Relaxed crystal structures

K2S3O6 (Pnma), relaxed in r2SCAN:
{"group": "Pnma", "cell": {"a": 9.819, "b": 5.726, "c": 13.688}, "sites": [["K", "4c", 0.1322, 0.25, 0.0906], ["K", "4c", 0.1766, 0.25, 0.7607], ["S", "4c", 0.0313, 0.25, 0.3216], ["S", "4c", 0.0929, 0.25, 0.4699], ["S", "4c", 0.3053, 0.25, 0.4697], ["O", "4c", 0.3255, 0.25, 0.5757], ["O", "4c", 0.3838, 0.25, 0.1651], ["O", "8d", 0.0828, 0.0375, 0.2761], ["O", "8d", 0.1445, 0.5381, 0.9227]]}

KAg2TaS4 (Ama2), relaxed in r2SCAN:
{"group": "Ama2", "cell": {"a": 7.957, "b": 19.04, "c": 5.971}, "sites": [["K", "4b", 0.25, 0.8136, 0.75], ["Ag", "4a", 0, 0, -0.0116], ["Ag", "4b", 0.25, 0.1175, 0.4397], ["Ta", "4b", 0.25, 0.117, -0.0621], ["S", "4b", 0.25, 0.0158, 0.7175], ["S", "4b", 0.25, 0.2161, 0.7262], ["S", "8c", 0.0106, 0.121, 0.157]]}

K2Pt3S4 (Fmmm), relaxed in r2SCAN:
{"group": "Fmmm", "cell": {"a": 6.327, "b": 10.935, "c": 12.479}, "sites": [["K", "8i", 0, 0, 0.1503], ["Pt", "4b", 0, 0, 0.5], ["Pt", "8e", 0.25, 0.25, 0], ["S", "16m", 0, 0.3339, 0.1196]]}

KLiCuTaS4 (Ama2), relaxed in r2SCAN:
{"group": "Ama2", "cell": {"a": 7.519, "b": 19.519, "c": 5.486}, "sites": [["K", "4b", 0.25, 0.8193, 0.755], ["Li", "4a", 0, 0, 0.0669], ["Cu", "4b", 0.25, 0.113, 0.514], ["Ta", "4b", 0.25, 0.1193, 0.0137], ["S", "4b", 0.25, 0.0213, 0.7832], ["S", "4b", 0.25, 0.211, 0.7586], ["S", "8c", 0.0035, 0.1145, 0.2569]]}

KCuZnTiS4 (Ama2), relaxed in r2SCAN:
{"group": "Ama2", "cell": {"a": 7.451, "b": 18.809, "c": 5.427}, "sites": [["K", "4b", 0.25, 0.8174, 0.75], ["Zn", "4a", 0, 0, 0.0471], ["Cu", "4b", 0.25, 0.1066, 0.5028], ["Ti", "4b", 0.25, 0.1154, 0.0012], ["S", "4b", 0.25, 0.0105, 0.7729], ["S", "4b", 0.25, 0.2071, 0.7467], ["S", "8c", 0.0015, 0.1083, 0.247]]}

KCuZnTiSe3S (Ama2), relaxed in r2SCAN:
{"group": "Ama2", "cell": {"a": 7.603, "b": 19.572, "c": 5.558}, "sites": [["K", "4b", 0.25, 0.8159, 0.75], ["Zn", "4a", 0, 0, 0.0278], ["Cu", "4b", 0.25, 0.1036, 0.5031], ["Ti", "4b", 0.25, 0.1134, -0.0023], ["S", "4b", 0.25, 0.0132, 0.7702], ["Se", "4b", 0.25, 0.2083, 0.7418], ["Se", "8c", 0.9913, 0.1076, 0.2468]]}

KCuBeTiSe3S (Ama2), relaxed in r2SCAN:
{"group": "Ama2", "cell": {"a": 7.317, "b": 19.273, "c": 5.499}, "sites": [["K", "4b", 0.25, 0.8176, 0.75], ["Be", "4a", 0, 0, 0.0277], ["Cu", "4b", 0.25, 0.0945, 0.5152], ["Ti", "4b", 0.25, 0.111, 0.008], ["S", "4b", 0.25, 0.0066, 0.8015], ["Se", "4b", 0.25, 0.2054, 0.7389], ["Se", "8c", 0.9837, 0.0972, 0.251]]}

KCuZnTiSe3S (Ama2), relaxed in r2SCAN:
{"group": "Ama2", "cell": {"a": 7.594, "b": 18.839, "c": 5.774}, "sites": [["K", "4b", 0.25, 0.8194, 0.75], ["Cu", "4a", 0, 0, 0.0064], ["Zn", "4b", 0.25, 0.0981, 0.5027], ["Ti", "4b", 0.25, 0.1088, 0.0003], ["S", "4b", 0.25, 0.0064, 0.7797], ["Se", "4b", 0.25, 0.2069, 0.7436], ["Se", "8c", 0.994, 0.1062, 0.2439]]}

KCuZnTiSe3S (P1), relaxed in r2SCAN:
{"group": "P1", "cell": {"a": 5.588, "b": 5.767, "c": 7.397, "alpha": 87.9, "beta": 111.31, "gamma": 91.2}, "sites": [["K", "1a", 0.5, 0.75, 0.5], ["Ti", "1a", 0.0027, 0.0193, -0.007], ["Cu", "1a", 0.5049, 0.0269, -0.0101], ["Zn", "1a", -0.0005, 0.5129, -0.0064], ["Se", "1a", 0.3498, 0.2525, 0.1958], ["Se", "1a", 0.8513, 0.7652, 0.1931], ["Se", "1a", 0.1444, 0.7865, 0.7886], ["S", "1a", 0.6804, 0.2544, 0.8083]]}

KCuZnTiSe3S (Ama2), relaxed in r2SCAN:
{"group": "Ama2", "cell": {"a": 7.778, "b": 18.447, "c": 5.789}, "sites": [["K", "4b", 0.25, 0.8086, 0.75], ["Cu", "4a", 0, 0, 0.0106], ["Zn", "4b", 0.25, 0.1031, 0.4888], ["Ti", "4b", 0.25, 0.1105, -0.0149], ["Se", "4b", 0.25, -0.0009, 0.7582], ["S", "4b", 0.25, 0.2035, 0.7367], ["Se", "8c", 1, 0.1111, 0.2308]]}
